Relaxed structures from a DFT study of the etch step HCl(g) → Cl (on 3 Mo) + H (on 1 O) (HCl splitting its H-Cl bond, starting over Mo and O) on Mo(110), with half a layer of O in threefold hollows (2×1)

They can include metastable forms and reference structures, such as a clean host or a free molecule. Learned potentials proposed many of the starting structures, and made any amorphous part.

A slab (ClHMo64O8), relaxed in r2SCAN+rVV10 with the first 32 atoms held:
74
Lattice="10.8912 0 0 -3.6304 10.2683 0 0 0 22.5" pbc="T T F"
Mo 0.908 1.284 6
Mo 3.63 1.284 6
Mo 6.353 1.284 6
Mo 9.076 1.284 6
Mo 0 3.851 6
Mo 2.723 3.851 6
Mo 5.446 3.851 6
Mo 8.168 3.851 6
Mo -0.908 6.418 6
Mo 1.815 6.418 6
Mo 4.538 6.418 6
Mo 7.261 6.418 6
Mo -1.815 8.985 6
Mo 0.908 8.985 6
Mo 3.63 8.985 6
Mo 6.353 8.985 6
Mo 0 0 8.223
Mo 2.723 0 8.223
Mo 5.446 0 8.223
Mo 8.168 0 8.223
Mo -0.908 2.567 8.223
Mo 1.815 2.567 8.223
Mo 4.538 2.567 8.223
Mo 7.261 2.567 8.223
Mo -1.815 5.134 8.223
Mo 0.908 5.134 8.223
Mo 3.63 5.134 8.223
Mo 6.353 5.134 8.223
Mo -2.723 7.701 8.223
Mo 0 7.701 8.223
Mo 2.723 7.701 8.223
Mo 5.446 7.701 8.223
Mo 3.611 1.3 10.435
Mo 9.058 1.295 10.426
Mo 2.703 3.865 10.432
Mo 8.154 3.868 10.434
Mo 1.796 6.432 10.43
Mo 7.25 6.429 10.432
Mo 0.888 9.004 10.427
Mo 6.333 9.001 10.426
Mo 0.9 1.293 10.486
Mo 6.349 1.292 10.483
Mo -0.012 3.866 10.488
Mo 5.44 3.859 10.485
Mo -0.914 6.426 10.492
Mo 4.532 6.428 10.481
Mo -1.821 8.995 10.482
Mo 3.623 8.992 10.483
Mo 5.332 0.076 12.631
Mo 10.779 0.077 12.634
Mo 9.868 2.642 12.624
Mo 4.42 2.653 12.64
Mo 3.511 5.21 12.633
Mo 2.612 7.784 12.627
Mo 8.057 7.786 12.614
Mo 1.832 2.536 12.701
Mo 7.267 2.526 12.677
Mo 0.923 5.103 12.695
Mo 6.353 5.111 12.666
Mo 8.951 5.187 12.692
Mo 0.018 7.67 12.692
Mo 5.462 7.671 12.695
Mo -0.891 10.239 12.702
Mo 4.556 10.235 12.696
O 1.295 0.91 13.815
O 6.747 0.909 13.808
O 0.391 3.476 13.812
O 5.87 3.477 13.84
O 4.94 6.043 13.808
O -0.472 6.069 13.823
O -1.423 8.61 13.804
O 4.026 8.612 13.81
H 6.976 4.213 15.282
Cl 8.053 4.914 15.52

A slab (ClHMo64O8), relaxed in r2SCAN+rVV10 with the first 32 atoms held:
74
Lattice="10.8912 0 0 -3.6304 10.2683 0 0 0 22.5" pbc="T T F"
Mo 0.908 1.284 6
Mo 3.63 1.284 6
Mo 6.353 1.284 6
Mo 9.076 1.284 6
Mo 0 3.851 6
Mo 2.723 3.851 6
Mo 5.446 3.851 6
Mo 8.168 3.851 6
Mo -0.908 6.418 6
Mo 1.815 6.418 6
Mo 4.538 6.418 6
Mo 7.261 6.418 6
Mo -1.815 8.985 6
Mo 0.908 8.985 6
Mo 3.63 8.985 6
Mo 6.353 8.985 6
Mo 0 0 8.223
Mo 2.723 0 8.223
Mo 5.446 0 8.223
Mo 8.168 0 8.223
Mo -0.908 2.567 8.223
Mo 1.815 2.567 8.223
Mo 4.538 2.567 8.223
Mo 7.261 2.567 8.223
Mo -1.815 5.134 8.223
Mo 0.908 5.134 8.223
Mo 3.63 5.134 8.223
Mo 6.353 5.134 8.223
Mo -2.723 7.701 8.223
Mo 0 7.701 8.223
Mo 2.723 7.701 8.223
Mo 5.446 7.701 8.223
Mo 3.613 1.3 10.436
Mo 9.054 1.301 10.415
Mo 8.147 3.863 10.412
Mo 7.239 6.433 10.418
Mo 0.898 8.997 10.433
Mo 6.341 9.009 10.419
Mo 0.903 1.292 10.481
Mo 6.349 1.289 10.481
Mo -0.013 3.847 10.463
Mo 2.703 3.868 10.45
Mo 5.427 3.867 10.494
Mo -0.906 6.423 10.469
Mo 1.808 6.431 10.454
Mo 4.523 6.43 10.52
Mo -1.822 8.995 10.479
Mo 3.626 8.998 10.478
Mo 5.338 0.052 12.63
Mo 10.787 0.093 12.626
Mo 4.43 2.666 12.645
Mo 9.873 2.656 12.605
Mo 8.944 5.223 12.607
Mo 8.049 7.791 12.626
Mo 1.816 2.541 12.699
Mo 7.275 2.53 12.688
Mo 0.892 5.118 12.704
Mo 3.524 5.15 12.7
Mo 6.411 5.09 12.681
Mo -0.03 7.694 12.669
Mo 5.466 7.7 12.664
Mo 2.585 7.775 12.683
Mo 4.555 10.231 12.682
Mo -0.882 10.252 12.7
O 1.301 0.915 13.809
O 6.751 0.904 13.798
O 0.379 3.451 13.819
O 5.873 3.478 13.825
O -0.569 6.062 13.786
O -1.435 8.633 13.81
O 4.107 8.635 13.831
O 5.117 6.05 13.997
Cl 2.323 6.023 14.696
H 5.03 6.065 14.958
